Relaxed structures from a DFT study of one W atom on free-standing pristine monolayer 1H-WSe2, at 2% biaxial tension

They can include metastable forms and reference structures, such as a clean host or a free molecule. Learned potentials proposed many of the starting structures, and made any amorphous part.

A slab (Se54W28, net moment 4 μB), relaxed in r2SCAN+rVV10:
82
Lattice="15.1432 8.743 0 -15.1432 8.743 0 0 0 17" pbc="T T F"
Se 3.357 3.889 6.048
Se 6.727 3.893 6.049
Se -8.424 6.804 6.043
Se -5.058 6.802 6.043
Se -1.693 6.796 6.049
Se 1.673 6.803 6.043
Se 5.039 6.804 6.043
Se -10.105 9.72 6.048
Se -6.74 9.718 6.043
Se -3.374 9.716 6.048
Se -0.012 9.716 6.048
Se 3.354 9.718 6.043
Se 6.72 9.72 6.049
Se 5.031 12.636 6.049
Se 8.401 12.631 6.049
Se 1.674 0.976 6.065
Se -3.377 3.882 6.058
Se -0.008 3.883 6.058
Se -11.793 6.809 6.059
Se 8.408 6.809 6.058
Se 11.791 6.816 6.133
Se 10.084 9.718 6.065
Se 13.451 9.692 6.133
Se -5.051 12.633 6.058
Se -1.693 12.631 6.065
Se 1.665 12.634 6.059
Se -0.033 15.56 6.133
W 0.016 1.962 7.719
W 3.363 1.951 7.698
W -8.425 4.863 7.689
W -5.063 4.866 7.692
W -1.693 4.859 7.699
W 1.678 4.867 7.692
W 5.04 4.863 7.689
W 8.404 4.861 7.699
W -13.445 7.79 7.719
W -10.098 7.776 7.692
W -6.74 7.775 7.685
W -3.377 7.772 7.689
W -0.009 7.772 7.689
W 3.355 7.775 7.685
W 6.713 7.776 7.692
W 10.059 7.789 7.719
W -8.42 10.689 7.689
W -5.061 10.682 7.692
W -1.693 10.68 7.698
W 1.675 10.682 7.692
W 5.035 10.69 7.689
W 8.395 10.694 7.698
W 11.742 10.704 7.719
W -3.376 13.573 7.719
W -0.01 13.573 7.719
W 3.354 13.604 7.699
W 13.451 7.775 7.806
Se -6.748 3.897 9.336
Se -3.387 3.915 9.348
Se 0.002 3.915 9.348
Se 3.362 3.897 9.336
Se 6.718 3.888 9.334
Se -11.76 6.801 9.348
Se -8.417 6.804 9.332
Se -5.061 6.808 9.332
Se -1.693 6.806 9.334
Se 1.676 6.809 9.332
Se 5.032 6.804 9.332
Se 8.375 6.801 9.348
Se -10.095 9.72 9.336
Se -6.743 9.712 9.332
Se -3.378 9.707 9.336
Se -0.007 9.707 9.336
Se 3.358 9.712 9.332
Se 6.71 9.72 9.336
Se -5.074 12.608 9.348
Se 1.688 12.609 9.348
Se 5.04 12.631 9.334
Se 1.697 0.989 9.362
Se -1.692 1.083 9.422
Se 11.675 6.749 9.422
Se 10.062 9.732 9.362
Se -1.693 12.604 9.362
Se 0.082 15.493 9.422
W 13.449 7.776 10.957

A slab (Se54W28, net moment 4 μB), relaxed in r2SCAN+rVV10:
82
Lattice="15.1432 8.743 0 -15.1432 8.743 0 0 0 17" pbc="T T F"
Se -1.681 0.97 5.916
Se 1.679 0.97 5.916
Se -6.736 3.889 5.885
Se -3.369 3.892 5.884
Se -0.001 3.875 5.903
Se 3.367 3.892 5.884
Se 6.734 3.889 5.885
Se -11.789 6.806 5.903
Se -8.42 6.803 5.889
Se -5.052 6.802 5.884
Se -1.683 6.793 5.89
Se 1.681 6.793 5.889
Se 5.049 6.802 5.884
Se 8.418 6.803 5.89
Se 11.787 6.806 5.903
Se -10.09 9.714 5.884
Se -6.728 9.716 5.884
Se -3.367 9.711 5.884
Se -0.001 9.709 5.885
Se 3.365 9.711 5.884
Se 6.726 9.716 5.884
Se 10.088 9.714 5.884
Se -5.043 12.632 5.889
Se -1.687 12.623 5.884
Se 1.685 12.623 5.884
Se 5.041 12.632 5.889
Se -0.001 15.546 5.916
W -3.387 1.955 7.521
W 3.385 1.954 7.521
W -8.417 4.859 7.53
W -5.053 4.862 7.527
W -1.686 4.854 7.537
W 1.684 4.854 7.537
W 5.051 4.862 7.527
W 8.415 4.859 7.53
W -10.098 7.775 7.537
W -6.732 7.774 7.528
W -3.368 7.77 7.528
W -0.001 7.768 7.53
W 3.366 7.769 7.528
W 6.73 7.774 7.528
W 10.096 7.775 7.537
W -8.408 10.687 7.527
W -5.046 10.685 7.528
W -1.686 10.68 7.528
W 1.683 10.68 7.528
W 5.044 10.685 7.528
W 8.405 10.687 7.528
W -3.362 13.6 7.537
W -0.001 13.576 7.522
W 3.36 13.6 7.537
W -0.001 1.946 7.561
W -13.459 7.77 7.561
W 13.457 7.77 7.561
Se -1.695 0.978 9.215
Se 1.693 0.978 9.215
Se -6.735 3.888 9.17
Se -3.377 3.891 9.175
Se -0.001 3.896 9.192
Se 3.375 3.891 9.175
Se 6.733 3.888 9.171
Se -11.77 6.795 9.192
Se -8.413 6.802 9.174
Se -5.051 6.802 9.172
Se -1.686 6.801 9.174
Se 1.683 6.8 9.174
Se 5.049 6.802 9.172
Se 8.41 6.801 9.174
Se 11.768 6.795 9.192
Se -10.087 9.721 9.175
Se -6.728 9.716 9.172
Se -3.367 9.711 9.172
Se -0.001 9.71 9.171
Se 3.365 9.711 9.172
Se 6.726 9.715 9.172
Se 10.084 9.721 9.175
Se -5.048 12.627 9.174
Se -1.683 12.617 9.175
Se 1.681 12.617 9.175
Se 5.046 12.627 9.174
Se -0.001 15.53 9.215
W -0.003 0.001 11.116

A slab (Se54W28, net moment 4 μB), relaxed in r2SCAN+rVV10:
82
Lattice="15.1432 8.743 0 -15.1432 8.743 0 0 0 17" pbc="T T F"
Se -6.711 3.876 6.05
Se 5.069 6.788 6.049
Se 8.439 6.792 6.05
Se -6.712 9.703 6.044
Se -3.345 9.702 6.044
Se 3.384 9.702 6.044
Se 6.75 9.703 6.044
Se -8.393 12.619 6.049
Se -5.027 12.617 6.044
Se -1.661 12.615 6.05
Se 5.066 12.618 6.045
Se -1.64 0.973 6.135
Se 1.679 0.973 6.135
Se 0.019 3.847 6.135
Se -3.347 3.875 6.066
Se 3.386 3.875 6.066
Se -8.4 6.792 6.051
Se -5.03 6.787 6.05
Se -1.665 6.781 6.06
Se 1.704 6.782 6.059
Se -10.081 9.707 6.059
Se 0.019 9.695 6.05
Se 10.12 9.708 6.059
Se 1.7 12.616 6.05
Se -3.339 15.533 6.059
Se 0.02 15.53 6.067
Se 3.378 15.533 6.06
W -3.372 1.946 7.72
W -5.036 4.85 7.699
W 5.075 4.85 7.699
W -1.689 4.861 7.721
W 1.728 4.861 7.72
W -10.077 7.76 7.701
W -6.713 7.762 7.69
W -3.351 7.765 7.694
W 0.019 7.758 7.701
W 3.39 7.766 7.693
W 6.752 7.762 7.689
W 10.116 7.76 7.7
W -11.732 10.689 7.72
W -8.386 10.675 7.693
W -5.028 10.674 7.686
W -1.664 10.671 7.69
W 1.703 10.671 7.69
W 5.067 10.674 7.686
W 8.425 10.676 7.693
W -6.708 13.589 7.689
W -3.348 13.581 7.693
W 0.019 13.579 7.7
W 3.387 13.581 7.694
W 6.747 13.589 7.69
W -1.664 16.472 7.721
W 1.702 16.473 7.721
W 0.019 1.931 7.808
Se -8.391 6.787 9.335
Se -5.036 6.796 9.337
Se -1.675 6.814 9.35
Se 1.714 6.814 9.349
Se 5.075 6.796 9.337
Se 8.43 6.787 9.335
Se -10.048 9.7 9.35
Se -6.705 9.703 9.333
Se -3.349 9.707 9.334
Se 0.019 9.705 9.335
Se 3.388 9.707 9.333
Se 6.744 9.703 9.333
Se 10.086 9.7 9.349
Se -8.383 12.619 9.337
Se -5.031 12.611 9.333
Se -1.666 12.607 9.337
Se 1.705 12.607 9.337
Se 5.07 12.611 9.334
Se 8.422 12.619 9.337
Se -3.363 15.508 9.349
Se 3.401 15.508 9.35
Se -3.37 3.888 9.364
Se 3.409 3.888 9.363
Se 0.02 3.981 9.423
Se -13.348 9.65 9.423
Se 13.386 9.648 9.423
Se 0.019 15.504 9.364
W 0.018 1.931 10.956

A slab (Se54W28, net moment 2 μB), relaxed in r2SCAN+rVV10:
82
Lattice="15.1432 8.743 0 -15.1432 8.743 0 0 0 17" pbc="T T F"
Se 11.561 6.675 6.507
Se -1.695 6.826 6.735
Se 8.394 6.794 6.75
Se -5.08 6.861 6.715
Se -3.393 9.74 6.729
Se -0.003 9.691 6.719
Se 3.402 9.657 6.715
Se 6.738 9.679 6.729
Se 10.103 9.766 6.737
Se -5.063 12.616 6.75
Se -1.634 12.61 6.737
Se 5.063 12.606 6.735
Se 8.391 12.638 6.719
Se -1.713 1.172 6.766
Se -0.008 3.899 6.827
Se 6.697 3.867 6.795
Se -3.39 3.965 6.759
Se 5.048 6.736 6.766
Se -8.438 6.822 6.766
Se 1.688 6.768 6.766
Se -6.786 9.748 6.766
Se 1.738 12.569 6.759
Se 0.157 15.418 6.766
Se 3.372 15.53 6.827
Se 3.322 3.797 6.852
Se -10.194 9.722 6.852
Se 1.519 0.878 7.061
W 13.375 7.723 7.905
W 10.128 7.804 8.336
W -3.322 13.613 8.336
W -3.429 2.061 8.442
W 5.027 4.828 8.45
W -5.101 4.933 8.357
W -1.7 4.936 8.42
W 8.412 4.857 8.401
W 3.385 7.745 8.39
W -6.744 7.803 8.39
W -3.384 7.807 8.369
W -0.008 7.777 8.381
W 6.726 7.754 8.395
W 1.721 10.604 8.357
W -8.449 10.683 8.45
W -5.066 10.692 8.395
W -1.687 10.674 8.369
W 5.069 10.652 8.369
W 8.4 10.689 8.369
W 0.07 13.487 8.442
W 3.425 13.547 8.42
W 6.731 13.591 8.381
W 3.288 1.899 8.54
W 1.675 4.871 8.456
W -10.088 7.758 8.456
W -0.172 2.116 8.645
W 1.745 16.28 8.645
Se 12.003 6.931 9.883
W 14.385 8.305 9.935
Se -6.737 3.891 10.012
Se -3.469 4.056 10.029
Se -8.372 6.781 10.048
Se 1.686 6.846 10.048
Se 8.464 6.821 10.01
Se -5.067 6.852 10.02
Se -1.711 6.878 10.038
Se -3.374 9.731 10.024
Se 0.001 9.707 10.012
Se 3.4 9.673 10.02
Se 6.74 9.699 10.024
Se 10.064 9.725 10.02
Se 1.778 12.454 10.029
Se -1.69 12.598 10.02
Se 5.101 12.566 10.038
Se -5.005 12.664 10.01
Se 3.34 3.883 10.125
Se 6.742 3.893 10.077
Se 5.056 6.791 10.057
Se -10.111 9.694 10.125
Se -6.735 9.728 10.057
Se -0.019 4.096 10.156
Se 3.537 15.423 10.156
Se 1.53 0.884 10.251
Se -1.893 1.624 10.493
Se 0.46 15.035 10.493

A slab (Se54W28), relaxed in r2SCAN+rVV10:
82
Lattice="15.1432 8.743 0 -15.1432 8.743 0 0 0 17" pbc="T T F"
Se 0.011 4.234 6.599
Se -1.714 6.961 6.832
Se 3.588 15.404 6.843
Se -3.4 3.939 6.857
Se -8.325 6.763 6.911
Se -5.034 6.828 6.882
Se 5.014 6.77 6.925
Se 8.353 6.765 6.94
Se 1.696 6.878 6.897
Se 13.269 9.613 6.916
Se -6.723 9.717 6.916
Se 3.362 9.724 6.909
Se 6.713 9.661 6.91
Se 10.026 9.68 6.908
Se -3.375 9.788 6.907
Se -0.001 9.785 6.911
Se -5.09 12.619 6.95
Se 5.101 12.558 6.918
Se 8.417 12.59 6.893
Se 1.686 12.654 6.948
Se -3.514 15.45 6.883
Se 3.35 3.825 6.951
Se 6.694 3.865 6.952
Se -13.362 9.668 7.032
Se -10.051 9.662 6.967
Se -1.684 12.685 6.961
Se 0.035 15.631 7.095
W -0.437 2.513 8.27
W -5.057 4.875 8.515
W 1.627 4.905 8.494
W -1.709 5.044 8.463
W -3.367 7.838 8.529
W -0.026 7.831 8.526
W 11.691 10.71 8.513
W 4.995 4.842 8.584
W 8.367 4.838 8.593
W -9.983 7.671 8.589
W 6.683 7.741 8.575
W 10.028 7.727 8.591
W -6.68 7.771 8.553
W 3.361 7.797 8.559
W -11.684 10.649 8.648
W 5.061 10.632 8.563
W -8.384 10.654 8.587
W -5.064 10.682 8.575
W -1.693 10.727 8.57
W 1.699 10.702 8.567
W 8.377 10.654 8.555
W 3.454 13.534 8.578
W -3.422 13.587 8.612
W 0.013 13.588 8.624
W 6.782 13.56 8.554
W -12.971 7.538 8.655
W 13.113 7.593 8.652
W 0.105 0.242 8.79
Se -3.357 3.961 10.127
Se 3.286 3.876 10.209
Se 6.685 3.865 10.227
Se -0.075 4.035 10.158
Se -8.29 6.744 10.216
Se -5.008 6.803 10.179
Se 1.654 6.826 10.161
Se 4.998 6.785 10.223
Se 8.336 6.778 10.234
Se -1.704 6.891 10.178
Se -9.993 9.645 10.246
Se -6.706 9.689 10.226
Se -3.367 9.739 10.209
Se -0.001 9.739 10.196
Se 3.362 9.711 10.217
Se 6.72 9.675 10.218
Se 10.057 9.722 10.196
Se 13.336 9.749 10.245
Se 5.127 12.545 10.209
Se -5.102 12.592 10.239
Se -1.691 12.631 10.244
Se 1.717 12.611 10.232
Se 8.45 12.605 10.189
Se 0.049 15.536 10.274
Se 11.576 6.707 10.359
Se -13.163 9.452 10.401
Se 3.648 15.335 10.357

A slab (Se54W28, net moment 4 μB), relaxed in r2SCAN+rVV10:
82
Lattice="15.1432 8.743 0 -15.1432 8.743 0 0 0 17" pbc="T T F"
Se -1.693 1.054 5.848
Se 1.691 1.054 5.847
Se -11.713 6.783 5.848
Se 11.71 6.783 5.848
Se -1.74 12.597 5.849
Se 1.737 12.597 5.849
Se -6.735 3.9 5.898
Se -3.377 3.927 5.891
Se -0.001 3.899 5.931
Se 3.375 3.927 5.891
Se 6.733 3.9 5.898
Se -8.383 6.806 5.892
Se -5.049 6.811 5.906
Se -1.685 6.807 5.899
Se 1.682 6.807 5.899
Se 5.046 6.811 5.906
Se 8.38 6.806 5.892
Se -10.084 9.733 5.907
Se -6.727 9.727 5.898
Se -3.386 9.701 5.892
Se -0.001 9.711 5.908
Se 3.384 9.701 5.892
Se 6.724 9.727 5.898
Se 10.082 9.733 5.907
Se -5.05 12.639 5.931
Se 5.048 12.639 5.931
Se -0.001 15.554 6.114
W -3.367 1.996 7.531
W 3.365 1.996 7.531
W -8.397 4.878 7.55
W -5.056 4.87 7.548
W 5.053 4.87 7.548
W 8.395 4.878 7.55
W -10.061 7.763 7.532
W -6.727 7.788 7.548
W -3.364 7.776 7.548
W -0.001 7.766 7.543
W 3.362 7.776 7.548
W 6.724 7.788 7.548
W 10.059 7.763 7.532
W -13.25 7.906 7.512
W 13.247 7.906 7.512
W -8.399 10.705 7.542
W -5.049 10.678 7.55
W -1.718 10.676 7.533
W 1.716 10.676 7.533
W 8.397 10.705 7.542
W -0.001 13.367 7.514
W -0.001 1.929 7.552
W -1.7 4.878 7.55
W 1.698 4.878 7.55
W 5.047 10.678 7.55
W -3.346 13.623 7.553
W 3.343 13.623 7.553
W -0.001 15.556 8.865
Se -1.716 1.011 9.205
Se 1.713 1.011 9.205
Se -6.734 3.895 9.195
Se -3.377 3.91 9.197
Se -0.001 3.893 9.179
Se 3.375 3.91 9.197
Se 6.731 3.895 9.195
Se -11.739 6.824 9.205
Se -8.397 6.813 9.197
Se -5.049 6.811 9.191
Se -1.682 6.81 9.196
Se 1.679 6.81 9.196
Se 5.046 6.811 9.191
Se 8.395 6.813 9.197
Se 11.736 6.824 9.205
Se -10.088 9.731 9.165
Se -6.732 9.728 9.195
Se -3.373 9.709 9.197
Se -0.001 9.714 9.167
Se 3.371 9.709 9.197
Se 6.73 9.728 9.195
Se 10.085 9.731 9.165
Se -5.047 12.641 9.179
Se -1.694 12.597 9.207
Se 1.691 12.597 9.207
Se 5.044 12.641 9.179
Se -0.002 15.561 11.153

A slab (Se54W28, net moment 2 μB), relaxed in r2SCAN+rVV10:
82
Lattice="15.1432 8.743 0 -15.1432 8.743 0 0 0 17" pbc="T T F"
Se 0 15.542 5.848
Se -1.715 1.002 7.795
Se 1.714 1.002 7.795
Se -3.377 3.9 7.805
Se -0.001 3.883 7.823
Se 3.375 3.9 7.804
Se -11.737 6.813 7.795
Se -8.396 6.802 7.805
Se -5.049 6.8 7.81
Se -1.681 6.799 7.806
Se 1.679 6.799 7.806
Se 5.047 6.8 7.81
Se 8.394 6.802 7.804
Se 11.735 6.813 7.795
Se -10.087 9.72 7.835
Se -6.732 9.717 7.806
Se -3.373 9.698 7.804
Se -0.001 9.703 7.835
Se 3.371 9.698 7.805
Se 6.73 9.717 7.806
Se 10.085 9.72 7.835
Se -8.412 12.627 7.806
Se -5.046 12.63 7.823
Se -1.694 12.586 7.795
Se 1.692 12.586 7.795
Se 5.044 12.63 7.823
Se 8.41 12.627 7.806
W -0.001 15.543 8.136
W -0.001 1.919 9.449
W -3.346 13.612 9.449
W 3.344 13.612 9.449
W -3.367 1.984 9.469
W 3.365 1.984 9.469
W -8.397 4.866 9.452
W -5.056 4.859 9.454
W -1.7 4.867 9.452
W 1.698 4.867 9.451
W 5.054 4.859 9.454
W 8.395 4.867 9.451
W -10.06 7.752 9.469
W -6.726 7.777 9.454
W -3.364 7.764 9.454
W -0.001 7.755 9.459
W 3.362 7.765 9.454
W 6.724 7.777 9.454
W 10.059 7.752 9.469
W -13.248 7.895 9.487
W 13.246 7.895 9.487
W -8.399 10.694 9.459
W -5.049 10.667 9.451
W -1.719 10.665 9.469
W 1.717 10.665 9.469
W 5.047 10.667 9.452
W 8.397 10.694 9.459
W -0.001 13.354 9.488
Se -0.001 15.543 10.884
Se -6.735 3.889 11.103
Se -3.377 3.915 11.11
Se -0.001 3.888 11.071
Se 3.375 3.915 11.109
Se 6.733 3.889 11.103
Se -8.383 6.795 11.109
Se -5.049 6.8 11.095
Se -1.685 6.795 11.103
Se 1.683 6.796 11.103
Se 5.047 6.8 11.095
Se 8.381 6.795 11.11
Se -10.084 9.722 11.094
Se -6.727 9.716 11.103
Se -3.386 9.69 11.109
Se -0.001 9.7 11.094
Se 3.384 9.69 11.11
Se 6.725 9.716 11.103
Se 10.082 9.721 11.094
Se -5.05 12.628 11.071
Se 5.048 12.628 11.071
Se -1.693 1.042 11.152
Se 1.691 1.042 11.152
Se -11.714 6.773 11.152
Se 11.711 6.773 11.152
Se -1.74 12.586 11.152
Se 1.738 12.586 11.152

A slab (Se54W28, net moment 2 μB), relaxed in r2SCAN+rVV10:
82
Lattice="15.1432 8.743 0 -15.1432 8.743 0 0 0 17" pbc="T T F"
W 13.46 8.147 6.479
Se -1.684 1.754 6.571
Se -3.563 15.349 7.032
Se 0.197 15.349 7.032
Se -3.441 4.079 7.098
Se 0.073 4.078 7.098
Se -13.415 9.711 7.055
Se 10.048 9.712 7.055
Se -6.747 3.912 7.155
Se 3.38 3.912 7.155
Se -11.709 6.759 7.151
Se -8.393 6.796 7.182
Se 5.026 6.796 7.182
Se 8.342 6.759 7.151
Se -5.062 6.856 7.196
Se -1.684 6.877 7.184
Se 1.695 6.856 7.196
Se -10.07 9.708 7.157
Se -6.738 9.704 7.209
Se -3.369 9.721 7.23
Se 0.002 9.721 7.23
Se 3.371 9.704 7.209
Se 6.703 9.708 7.157
Se -8.421 12.613 7.183
Se -5.079 12.554 7.207
Se -1.684 12.592 7.24
Se 1.712 12.554 7.207
Se 5.054 12.613 7.183
W -3.39 2.026 8.593
W 0.022 2.025 8.593
W -13.424 7.76 8.733
W 10.057 7.76 8.733
W 3.362 1.941 8.759
W -5.075 4.901 8.81
W -1.684 4.903 8.762
W 1.708 4.901 8.81
W 5.045 4.853 8.822
W -10.077 7.768 8.808
W 6.71 7.768 8.808
W -8.427 10.68 8.834
W 5.06 10.68 8.834
W 8.414 10.684 8.759
W -6.747 13.576 8.828
W 3.38 13.576 8.828
W 6.731 13.596 8.822
W -1.683 16.089 8.818
W -6.742 7.771 8.852
W -3.373 7.782 8.858
W 0.006 7.782 8.858
W 3.375 7.771 8.852
W -5.071 10.655 8.874
W -1.684 10.669 8.881
W 1.704 10.655 8.874
W -3.423 13.546 8.859
W 0.056 13.546 8.859
Se 13.46 9.604 10.073
Se 1.607 0.991 10.32
Se 10.169 9.734 10.32
Se -3.356 3.846 10.363
Se -0.011 3.846 10.363
Se 3.357 3.859 10.442
Se -11.777 6.816 10.427
Se 8.41 6.816 10.426
Se -10.137 9.713 10.446
Se 6.769 9.713 10.446
Se 8.419 12.602 10.442
Se 6.713 3.881 10.476
Se -8.427 6.787 10.477
Se -5.058 6.795 10.495
Se -1.683 6.777 10.475
Se 1.691 6.795 10.495
Se 5.06 6.787 10.477
Se 11.66 6.769 10.467
Se -6.77 9.701 10.504
Se -3.375 9.702 10.521
Se 0.008 9.702 10.521
Se 3.402 9.701 10.504
Se -5.094 12.599 10.51
Se -1.684 12.623 10.503
Se 1.727 12.599 10.51
Se 5.063 12.624 10.476
Se 0.116 15.511 10.468

A slab (Se54W28, net moment 4 μB), relaxed in r2SCAN+rVV10:
82
Lattice="15.1432 8.743 0 -15.1432 8.743 0 0 0 17" pbc="T T F"
Se -6.748 3.895 6.05
Se -3.379 3.891 6.049
Se 6.721 3.891 6.049
Se -5.06 6.806 6.044
Se -1.694 6.805 6.044
Se 1.671 6.799 6.05
Se 5.036 6.805 6.044
Se 8.402 6.806 6.044
Se -6.741 9.722 6.049
Se -3.376 9.721 6.044
Se -0.01 9.719 6.049
Se 3.352 9.719 6.049
Se 6.718 9.721 6.044
Se 10.084 9.722 6.049
Se -5.053 12.638 6.05
Se -1.695 0.978 6.066
Se -0.014 3.885 6.059
Se 3.356 3.885 6.059
Se -11.812 6.819 6.134
Se -8.429 6.811 6.059
Se 11.772 6.811 6.059
Se -13.472 9.694 6.134
Se -10.106 9.721 6.066
Se -1.687 12.636 6.059
Se 1.671 12.633 6.066
Se 5.029 12.636 6.059
Se 0.011 15.562 6.134
W -3.384 1.953 7.699
W -0.037 1.964 7.72
W 3.38 1.964 7.721
W -8.425 4.864 7.7
W -5.061 4.866 7.69
W -1.699 4.869 7.693
W 1.671 4.862 7.7
W 5.041 4.869 7.693
W 8.403 4.866 7.69
W -10.081 7.792 7.72
W -6.734 7.779 7.693
W -3.377 7.777 7.686
W -0.013 7.775 7.69
W 3.355 7.775 7.69
W 6.719 7.777 7.686
W 10.076 7.779 7.693
W 13.423 7.792 7.72
W -8.417 10.696 7.699
W -5.056 10.692 7.69
W -1.696 10.685 7.693
W 1.671 10.683 7.699
W 5.039 10.684 7.693
W 8.398 10.692 7.69
W -3.376 13.607 7.7
W -0.012 13.576 7.721
W 3.354 13.576 7.72
W -13.472 7.777 7.807
Se -6.739 3.89 9.335
Se -3.384 3.9 9.337
Se -0.023 3.918 9.349
Se 3.366 3.918 9.349
Se 6.726 3.9 9.337
Se -8.396 6.803 9.349
Se -5.053 6.806 9.333
Se -1.698 6.811 9.333
Se 1.671 6.809 9.335
Se 5.04 6.811 9.333
Se 8.395 6.807 9.333
Se 11.738 6.803 9.349
Se -6.731 9.723 9.337
Se -3.379 9.715 9.333
Se -0.015 9.71 9.337
Se 3.357 9.71 9.337
Se 6.722 9.715 9.333
Se 10.074 9.723 9.337
Se -5.062 12.633 9.335
Se -1.711 12.611 9.349
Se 5.053 12.611 9.349
Se -1.718 0.991 9.363
Se 1.671 1.086 9.424
Se -11.696 6.752 9.424
Se -10.083 9.734 9.363
Se 1.671 12.607 9.363
Se -0.105 15.495 9.424
W -13.472 7.777 10.956

A slab (Se54W28, net moment 2 μB), relaxed in r2SCAN+rVV10:
82
Lattice="15.1432 8.743 0 -15.1432 8.743 0 0 0 17" pbc="T T F"
Se -3.664 15.358 6.598
Se -11.55 6.675 6.845
Se 8.255 6.745 6.831
Se -1.692 1.19 6.916
Se -6.698 3.901 6.892
Se 6.666 3.85 6.911
Se -3.373 3.963 6.907
Se 0.003 4.06 6.883
Se -8.328 6.789 6.918
Se -5.014 6.841 6.909
Se 1.667 6.84 6.949
Se 4.977 6.771 6.906
Se -1.685 6.869 6.939
Se -10.118 9.698 6.948
Se -6.743 9.711 6.909
Se 3.364 9.706 6.915
Se 6.71 9.687 6.881
Se 10.03 9.717 6.856
Se -3.359 9.758 6.925
Se -5.111 12.577 6.896
Se 5.12 12.571 6.91
Se 3.314 3.857 6.96
Se -0.002 9.756 6.951
Se 1.747 12.616 6.967
Se -1.64 12.672 6.951
Se 0.085 15.479 7.033
Se -13.521 9.639 7.096
W 12.746 7.865 8.267
W -3.432 2.005 8.512
W 8.346 4.849 8.525
W 6.67 7.739 8.528
W 9.918 7.7 8.462
W 8.39 10.683 8.514
W -3.437 13.624 8.494
W -8.355 4.831 8.554
W 5.005 4.845 8.57
W -5.041 4.903 8.554
W -1.68 4.938 8.59
W 1.662 4.912 8.612
W -9.997 7.727 8.58
W -6.68 7.785 8.562
W -3.365 7.827 8.574
W -0.009 7.82 8.592
W 3.358 7.786 8.574
W 5.071 10.642 8.552
W -11.763 10.679 8.625
W -8.421 10.663 8.567
W -5.075 10.675 8.559
W -1.698 10.738 8.583
W 1.722 10.676 8.587
W 0.076 13.536 8.648
W 3.505 13.552 8.589
W -0.023 2.333 8.651
W 2.126 16.203 8.657
W -0.159 17.273 8.79
Se 10.032 9.669 10.125
Se -1.777 1.062 10.244
Se -6.694 3.864 10.188
Se -3.394 3.915 10.194
Se 3.356 3.892 10.244
Se 6.706 3.874 10.195
Se -8.303 6.772 10.209
Se -5.022 6.827 10.218
Se 5.023 6.789 10.208
Se 8.321 6.772 10.177
Se 11.611 6.79 10.155
Se -1.705 6.877 10.232
Se 1.685 6.865 10.238
Se -10.064 9.693 10.233
Se -6.732 9.718 10.217
Se 3.397 9.705 10.225
Se 6.745 9.678 10.178
Se -3.379 9.764 10.222
Se -0.007 9.763 10.227
Se 5.155 12.548 10.216
Se -5.088 12.639 10.16
Se 1.791 12.573 10.247
Se -1.717 12.701 10.209
Se -13.432 9.674 10.275
Se -0.024 4.107 10.359
Se -11.459 6.658 10.359
Se 0.37 15.415 10.401

A slab (Se54W28, net moment 2 μB), relaxed in r2SCAN+rVV10:
82
Lattice="15.1432 8.743 0 -15.1432 8.743 0 0 0 17" pbc="T T F"
Se 1.665 1.254 6.815
Se -0.016 4.126 6.768
Se 3.346 4.126 6.767
Se -8.243 6.652 6.758
Se 1.665 6.933 6.847
Se -3.431 9.701 6.842
Se 6.761 9.701 6.842
Se 1.665 12.604 6.847
Se -3.57 15.395 6.758
Se -3.333 3.842 6.858
Se -5.018 6.756 6.856
Se 8.347 6.757 6.856
Se -1.714 6.86 6.852
Se 5.044 6.86 6.852
Se -10.225 9.623 6.925
Se 13.555 9.623 6.925
Se -6.806 9.656 6.857
Se 10.135 9.656 6.857
Se -0.045 9.755 6.859
Se 3.375 9.754 6.859
Se -5.153 12.546 6.853
Se 8.483 12.546 6.853
Se -8.481 12.585 6.858
Se -1.772 12.585 6.855
Se 5.102 12.585 6.855
Se -0.132 15.442 6.866
Se 3.462 15.441 6.866
W 0.012 2.37 8.5
W 3.317 2.37 8.5
W -5.004 4.806 8.5
W -1.692 4.922 8.5
W 5.021 4.922 8.5
W 1.665 5.014 8.5
W -9.796 7.457 8.5
W -6.714 7.697 8.5
W 10.044 7.697 8.5
W -3.389 7.785 8.5
W -0.033 7.833 8.5
W 3.363 7.833 8.5
W 6.719 7.785 8.5
W -12.134 8.55 8.5
W -8.478 10.638 8.5
W -5.126 10.619 8.5
W 8.455 10.619 8.5
W 11.808 10.638 8.5
W -1.769 10.669 8.5
W 1.665 10.699 8.5
W 5.099 10.669 8.5
W -6.809 13.549 8.5
W -3.498 13.536 8.5
W -0.046 13.48 8.5
W 3.376 13.48 8.5
W 6.828 13.536 8.5
W -2.018 16.2 8.5
W 0.321 17.293 8.501
Se -3.333 3.842 10.142
Se -5.018 6.757 10.144
Se 8.347 6.756 10.144
Se -1.714 6.86 10.148
Se 5.044 6.86 10.147
Se -10.225 9.623 10.075
Se 13.555 9.623 10.076
Se -6.806 9.656 10.143
Se 10.135 9.656 10.143
Se -0.045 9.755 10.141
Se 3.375 9.754 10.141
Se -5.153 12.546 10.147
Se 8.482 12.546 10.147
Se -8.481 12.585 10.142
Se -1.772 12.585 10.145
Se 5.102 12.584 10.145
Se -0.132 15.441 10.135
Se 3.463 15.441 10.135
Se 1.665 1.254 10.186
Se -0.016 4.127 10.233
Se 3.346 4.126 10.233
Se -8.243 6.652 10.242
Se 1.665 6.933 10.153
Se -3.431 9.701 10.157
Se 6.761 9.701 10.157
Se 1.665 12.604 10.153
Se -3.571 15.395 10.242
